Relaxed surfaces of InLaSe2 (Fd-3m)

Miller indices refer to the conventional cell with roughly a = 12.6 Å. A slab's termination, or an adsorbate's site, needn't be the most stable one. Unless it was free, the lattice is the bulk crystal's, which may come from another functional.

A (100) slab (8 In, 8 La and 16 Se atoms), relaxed in r2SCAN+rVV10:
32
Lattice="8.9 0 0 0 8.9 0 0 0 25.3348" pbc="T T F"
Se 6.675 1.971 8.018
In 4.517 4.45 7.989
In 8.833 4.45 7.989
Se 6.675 6.929 8.018
La 4.463 0 8.075
La 8.887 0 8.075
Se 2.225 2.038 8.111
Se 2.225 6.862 8.111
Se 0.172 0 10.939
Se 4.278 0 10.939
In 6.675 2.149 11.015
In 6.675 6.752 11.015
La 2.225 2.229 11.093
Se 0.196 4.45 11.145
Se 4.254 4.45 11.145
La 2.225 6.671 11.093
Se 2.225 2.421 14.19
La 0.004 4.45 14.242
La 4.446 4.45 14.242
Se 2.225 6.479 14.19
In 4.527 0 14.32
In 8.824 0 14.32
Se 6.675 2.397 14.396
Se 6.675 6.503 14.396
Se 4.637 4.45 17.223
Se 8.713 4.45 17.223
Se 4.704 0 17.317
Se 8.646 0 17.317
In 2.225 2.158 17.346
La 6.675 2.212 17.26
In 2.225 6.742 17.346
La 6.675 6.688 17.26

A (311) slab (12 In, 12 La and 24 Se atoms), relaxed in r2SCAN+rVV10 with the first 24 atoms held:
48
Lattice="8.9 0 0 -4.45 14.759 0 0 0 28.0121" pbc="T T F"
La 0 4.025 11.615
La 4.45 4.025 11.615
In -2.225 11.405 11.615
La 2.225 11.405 11.615
Se 2.225 5.929 12.372
Se 6.675 5.82 12.602
Se 0.18 13.363 12.679
Se 4.27 13.363 12.679
In 2.225 0.671 13.512
La 6.675 0.671 13.512
In 0 8.05 13.512
In 4.45 8.05 13.512
Se -0.18 2.738 14.346
Se 4.63 2.738 14.346
Se 2.225 10.28 14.423
Se -2.225 10.172 14.653
In 2.225 4.696 15.41
La 6.675 4.696 15.41
La 0 12.076 15.41
La 4.45 12.076 15.41
Se 2.225 13.98 16.167
Se -2.225 13.871 16.397
Se -0.18 6.654 16.474
Se 4.63 6.654 16.474
In 6.675 4.011 7.957
Se -0.032 5.524 9.138
Se 4.482 5.524 9.138
La 2.225 7.369 9.87
In -2.225 7.527 9.909
In 0.14 0.097 9.975
In 4.31 0.097 9.975
Se 2.225 2.008 10.838
Se 6.675 2.004 10.755
Se 0.273 9.463 10.77
Se 4.177 9.463 10.77
In -0.044 1.507 17.332
In 4.494 1.507 17.332
La -2.225 8.7 17.433
In 2.225 8.633 17.532
Se 6.675 3.497 18.157
Se -0.244 10.897 18.191
Se 4.694 10.897 18.191
Se 2.225 3.504 18.271
La -2.225 12.676 18.91
La 0.039 5.431 19.091
La 4.411 5.431 19.091
Se 6.675 7.137 19.905
Se 2.225 7.081 19.971

A (210) slab (16 In, 16 La and 32 Se atoms), relaxed in r2SCAN+rVV10:
64
Lattice="12.5866 0 0 -6.2933 14.0722 0 0 0 28.305" pbc="T T F"
Se 6.413 5.779 7.988
La 9.162 5.842 8.111
In 9.227 1.422 9.409
In 0.308 8.379 9.405
Se 6.465 1.4 9.466
Se -3.454 8.223 9.516
La 6.086 8.34 9.524
Se 3.186 8.594 9.6
Se 9.146 4.32 10.418
Se 6.156 11.152 10.469
La 6.067 4.068 10.563
In -3.156 11.226 10.629
Se 0.2 11.084 10.74
La 3.219 11.344 10.66
In 0.314 4.164 10.809
Se 3.188 4.326 11.053
La -0.078 13.966 11.944
Se 9.258 0.007 12.036
Se 6.308 6.865 11.979
In -6.184 14.022 12.004
Se -0.198 6.926 12.113
La 9.354 6.792 12.225
In 3.244 7.025 12.27
Se -3.046 13.927 12.31
Se -2.813 9.578 13.218
Se 6.144 2.581 13.327
In 6.284 10.065 13.328
Se 3.24 10.31 13.294
La 0.226 9.725 13.384
La 3.13 2.616 13.468
In 9.468 2.909 13.484
Se 0.119 3.031 13.618
Se 0.119 12.449 14.687
In -3.118 12.57 14.82
La 3.13 12.864 14.837
La 0.226 5.754 14.921
Se 3.24 5.169 15.011
In 6.284 5.414 14.977
Se 6.144 12.898 14.978
Se 9.774 5.902 15.087
Se 9.541 1.553 15.995
In 3.244 8.455 16.035
La -3.233 8.688 16.08
Se -0.198 8.554 16.192
Se 2.964 1.4 16.269
In 6.403 1.457 16.301
Se 6.308 8.615 16.326
La -0.078 1.513 16.361
Se 3.188 11.153 17.252
In 0.314 11.316 17.496
La 3.219 4.135 17.645
Se 0.2 4.396 17.565
In 9.431 4.254 17.676
La 6.067 11.411 17.742
Se 6.156 4.327 17.836
Se -3.44 11.16 17.887
Se 3.186 6.886 18.705
Se 0.172 0.007 18.839
La 6.086 7.14 18.781
Se 9.132 7.257 18.789
In 0.308 7.101 18.9
In -3.36 14.058 18.896
La -3.424 9.637 20.194
Se 6.413 9.7 20.317
